Relaxed structures from a DFT study of atomic F adsorbed on Rh(111) precovered with 13.9 F per nm²

They can include metastable forms and reference structures, such as a clean host or a free molecule. Learned potentials proposed many of the starting structures, and made any amorphous part.

A slab (F15Rh64), relaxed in rev-vdW-DF2 with the first 32 atoms held:
79
Lattice="10.7803 0 0 -5.3901 9.336 0 0 0 22.5" pbc="T T F"
Rh 0 1.556 6
Rh 2.695 1.556 6
Rh 5.39 1.556 6
Rh 8.085 1.556 6
Rh -1.347 3.89 6
Rh 1.347 3.89 6
Rh 4.043 3.89 6
Rh 6.738 3.89 6
Rh -2.695 6.224 6
Rh 0 6.224 6
Rh 2.695 6.224 6
Rh 5.39 6.224 6
Rh -4.043 8.558 6
Rh -1.348 8.558 6
Rh 1.348 8.558 6
Rh 4.043 8.558 6
Rh 1.347 0.778 8.2
Rh 4.043 0.778 8.2
Rh 6.738 0.778 8.2
Rh 9.433 0.778 8.2
Rh 0 3.112 8.2
Rh 2.695 3.112 8.2
Rh 5.39 3.112 8.2
Rh 8.085 3.112 8.2
Rh -1.347 5.446 8.2
Rh 1.347 5.446 8.2
Rh 4.043 5.446 8.2
Rh 6.738 5.446 8.2
Rh -2.695 7.78 8.2
Rh 0 7.78 8.2
Rh 2.695 7.78 8.2
Rh 5.39 7.78 8.2
Rh 2.638 0.031 10.4
Rh 5.335 0.03 10.399
Rh 8.027 0.034 10.416
Rh 10.727 0.027 10.404
Rh 9.379 2.336 10.356
Rh 1.287 2.367 10.397
Rh 3.984 2.366 10.402
Rh 6.683 2.366 10.399
Rh -0.051 4.699 10.386
Rh 2.636 4.703 10.396
Rh 5.334 4.7 10.401
Rh 8.029 4.704 10.397
Rh -1.407 7.032 10.398
Rh 1.319 7.047 10.356
Rh 3.993 7.034 10.404
Rh 6.679 7.035 10.403
Rh 0.013 1.559 12.548
Rh -1.339 3.899 12.491
Rh 6.769 3.889 12.543
Rh -0.002 6.214 12.493
Rh 2.699 6.212 12.547
Rh -1.332 8.532 12.543
Rh 2.705 1.547 12.557
Rh 5.415 1.541 12.558
Rh 8.121 1.574 12.57
Rh 1.327 3.901 12.552
Rh 4.054 3.884 12.557
Rh -2.626 6.183 12.596
Rh 5.418 6.212 12.563
Rh -4.02 8.54 12.563
Rh 1.351 8.52 12.571
Rh 4.058 8.549 12.565
F 1.927 0.447 14.139
F 4.62 0.437 14.132
F 7.322 0.441 14.138
F 10.017 0.454 14.138
F 0.528 2.846 14.143
F 3.248 2.792 14.133
F 5.974 2.783 14.131
F 8.719 2.873 14.136
F 1.838 5.123 14.142
F 4.617 5.11 14.139
F 0.524 7.354 14.138
F 3.268 7.435 14.138
F 5.994 7.431 14.145
F 7.379 5.105 14.169
F -2.08 7.394 14.168

A slab (F15Rh64), relaxed in rev-vdW-DF2 with the first 32 atoms held:
79
Lattice="10.7803 0 0 -5.3901 9.336 0 0 0 22.5" pbc="T T F"
Rh 0 1.556 6
Rh 2.695 1.556 6
Rh 5.39 1.556 6
Rh 8.085 1.556 6
Rh -1.347 3.89 6
Rh 1.347 3.89 6
Rh 4.043 3.89 6
Rh 6.738 3.89 6
Rh -2.695 6.224 6
Rh 0 6.224 6
Rh 2.695 6.224 6
Rh 5.39 6.224 6
Rh -4.043 8.558 6
Rh -1.348 8.558 6
Rh 1.348 8.558 6
Rh 4.043 8.558 6
Rh 1.347 0.778 8.2
Rh 4.043 0.778 8.2
Rh 6.738 0.778 8.2
Rh 9.433 0.778 8.2
Rh 0 3.112 8.2
Rh 2.695 3.112 8.2
Rh 5.39 3.112 8.2
Rh 8.085 3.112 8.2
Rh -1.347 5.446 8.2
Rh 1.347 5.446 8.2
Rh 4.043 5.446 8.2
Rh 6.738 5.446 8.2
Rh -2.695 7.78 8.2
Rh 0 7.78 8.2
Rh 2.695 7.78 8.2
Rh 5.39 7.78 8.2
Rh 1.346 2.265 10.399
Rh 4.041 2.267 10.401
Rh 6.736 2.269 10.403
Rh 9.432 2.267 10.401
Rh 0.003 4.601 10.4
Rh 2.689 4.598 10.401
Rh 5.387 4.604 10.398
Rh 8.087 4.605 10.4
Rh 1.347 6.94 10.385
Rh 6.736 6.936 10.409
Rh -1.374 6.955 10.357
Rh 4.064 6.954 10.357
Rh -2.699 9.277 10.403
Rh -0.001 9.266 10.399
Rh 2.693 9.267 10.399
Rh 5.389 9.275 10.407
Rh -1.335 3.921 12.545
Rh 4.029 3.917 12.541
Rh 0.008 6.227 12.495
Rh 2.685 6.224 12.492
Rh -1.34 8.566 12.544
Rh 0.006 1.589 12.56
Rh 2.69 1.588 12.563
Rh 5.386 1.569 12.557
Rh 8.088 1.57 12.556
Rh 6.736 3.92 12.554
Rh 1.344 3.975 12.603
Rh -2.671 6.247 12.567
Rh 5.361 6.248 12.568
Rh 1.345 8.534 12.555
Rh -4.044 8.578 12.562
Rh 4.029 8.566 12.551
F 4.048 1.439 14.141
F 6.741 1.408 14.133
F 9.432 1.436 14.139
F 1.35 1.472 14.147
F 5.385 3.773 14.132
F 8.093 3.774 14.132
F -1.239 6.113 14.138
F 3.94 6.108 14.137
F 6.741 6.112 14.142
F -2.682 8.444 14.138
F 0.036 8.367 14.146
F 2.661 8.358 14.147
F 5.381 8.443 14.14
F 0.03 3.834 14.176
F 2.67 3.835 14.171

A slab (F15Rh64), relaxed in rev-vdW-DF2 with the first 32 atoms held:
79
Lattice="10.7803 0 0 -5.3901 9.336 0 0 0 22.5" pbc="T T F"
Rh 0 1.556 6
Rh 2.695 1.556 6
Rh 5.39 1.556 6
Rh 8.085 1.556 6
Rh -1.347 3.89 6
Rh 1.347 3.89 6
Rh 4.043 3.89 6
Rh 6.738 3.89 6
Rh -2.695 6.224 6
Rh 0 6.224 6
Rh 2.695 6.224 6
Rh 5.39 6.224 6
Rh -4.043 8.558 6
Rh -1.348 8.558 6
Rh 1.348 8.558 6
Rh 4.043 8.558 6
Rh 1.347 0.778 8.2
Rh 4.043 0.778 8.2
Rh 6.738 0.778 8.2
Rh 9.433 0.778 8.2
Rh 0 3.112 8.2
Rh 2.695 3.112 8.2
Rh 5.39 3.112 8.2
Rh 8.085 3.112 8.2
Rh -1.347 5.446 8.2
Rh 1.347 5.446 8.2
Rh 4.043 5.446 8.2
Rh 6.738 5.446 8.2
Rh -2.695 7.78 8.2
Rh 0 7.78 8.2
Rh 2.695 7.78 8.2
Rh 5.39 7.78 8.2
Rh 1.344 2.272 10.399
Rh 4.039 2.273 10.399
Rh 6.738 2.272 10.4
Rh 9.434 2.271 10.401
Rh 0 4.607 10.413
Rh 2.686 4.606 10.399
Rh 5.389 4.615 10.393
Rh 8.092 4.607 10.397
Rh -1.356 6.949 10.387
Rh 1.351 6.948 10.387
Rh 4.056 6.963 10.352
Rh 6.717 6.963 10.353
Rh -2.695 9.274 10.403
Rh -0.004 9.267 10.408
Rh 2.689 9.274 10.403
Rh 5.386 9.287 10.414
Rh 5.389 1.595 12.546
Rh 4.033 3.931 12.54
Rh 6.745 3.932 12.548
Rh -2.718 6.226 12.494
Rh -0.003 6.204 12.522
Rh 2.71 6.225 12.494
Rh 0.001 1.572 12.55
Rh 2.699 1.577 12.567
Rh 8.081 1.577 12.566
Rh -1.364 3.961 12.577
Rh 1.36 3.962 12.586
Rh 5.384 6.252 12.567
Rh -1.335 8.532 12.579
Rh 1.322 8.535 12.569
Rh -4.03 8.557 12.55
Rh 4.02 8.559 12.559
F 1.37 1.388 14.132
F 9.412 1.39 14.132
F 4.025 1.498 14.137
F 6.758 1.489 14.136
F 0.002 3.635 14.122
F 5.392 3.806 14.129
F 3.944 6.109 14.147
F 6.845 6.118 14.149
F 2.637 8.342 14.145
F -2.641 8.36 14.149
F 5.389 8.408 14.131
F 2.647 3.849 14.172
F 8.137 3.849 14.172
F 0 8.616 14.157
F -0.021 6.15 14.418

A slab (F15Rh64), relaxed in rev-vdW-DF2 with the first 32 atoms held:
79
Lattice="10.7803 0 0 -5.3901 9.336 0 0 0 22.5" pbc="T T F"
Rh 0 1.556 6
Rh 2.695 1.556 6
Rh 5.39 1.556 6
Rh 8.085 1.556 6
Rh -1.347 3.89 6
Rh 1.347 3.89 6
Rh 4.043 3.89 6
Rh 6.738 3.89 6
Rh -2.695 6.224 6
Rh 0 6.224 6
Rh 2.695 6.224 6
Rh 5.39 6.224 6
Rh -4.043 8.558 6
Rh -1.348 8.558 6
Rh 1.348 8.558 6
Rh 4.043 8.558 6
Rh 1.347 0.778 8.2
Rh 4.043 0.778 8.2
Rh 6.738 0.778 8.2
Rh 9.433 0.778 8.2
Rh 0 3.112 8.2
Rh 2.695 3.112 8.2
Rh 5.39 3.112 8.2
Rh 8.085 3.112 8.2
Rh -1.347 5.446 8.2
Rh 1.347 5.446 8.2
Rh 4.043 5.446 8.2
Rh 6.738 5.446 8.2
Rh -2.695 7.78 8.2
Rh 0 7.78 8.2
Rh 2.695 7.78 8.2
Rh 5.39 7.78 8.2
Rh 2.642 0.031 10.4
Rh 5.336 0.029 10.399
Rh 8.039 0.026 10.396
Rh 10.736 0.005 10.357
Rh 1.299 2.356 10.386
Rh 3.984 2.368 10.404
Rh 6.685 2.366 10.399
Rh 9.383 2.37 10.396
Rh -0.05 4.696 10.41
Rh 2.652 4.699 10.386
Rh 5.337 4.698 10.4
Rh 8.034 4.7 10.401
Rh -1.401 7.03 10.401
Rh 1.292 7.027 10.396
Rh 4.016 7.037 10.357
Rh 6.695 7.026 10.411
Rh -0.005 1.543 12.49
Rh 5.422 1.537 12.547
Rh 8.125 1.546 12.546
Rh 1.334 3.898 12.523
Rh 2.704 6.234 12.49
Rh 1.376 8.528 12.546
Rh 2.683 1.58 12.573
Rh -1.294 3.848 12.578
Rh 4.016 3.888 12.574
Rh 6.752 3.875 12.566
Rh -2.681 6.216 12.55
Rh 0.062 6.198 12.578
Rh 5.385 6.21 12.554
Rh 4.064 8.545 12.582
Rh -4.034 8.569 12.554
Rh -1.328 8.552 12.566
F 4.655 0.403 14.135
F 7.343 0.428 14.126
F 1.874 0.532 14.144
F 10.068 0.53 14.146
F 6.021 2.768 14.135
F 4.518 5.112 14.144
F 7.267 5.116 14.131
F -0.882 5.176 14.124
F 3.226 7.353 14.146
F -2.145 7.485 14.131
F 5.944 7.46 14.131
F 3.419 2.693 14.151
F 8.751 2.778 14.166
F 0.621 7.369 14.166
F 1.288 3.929 14.418
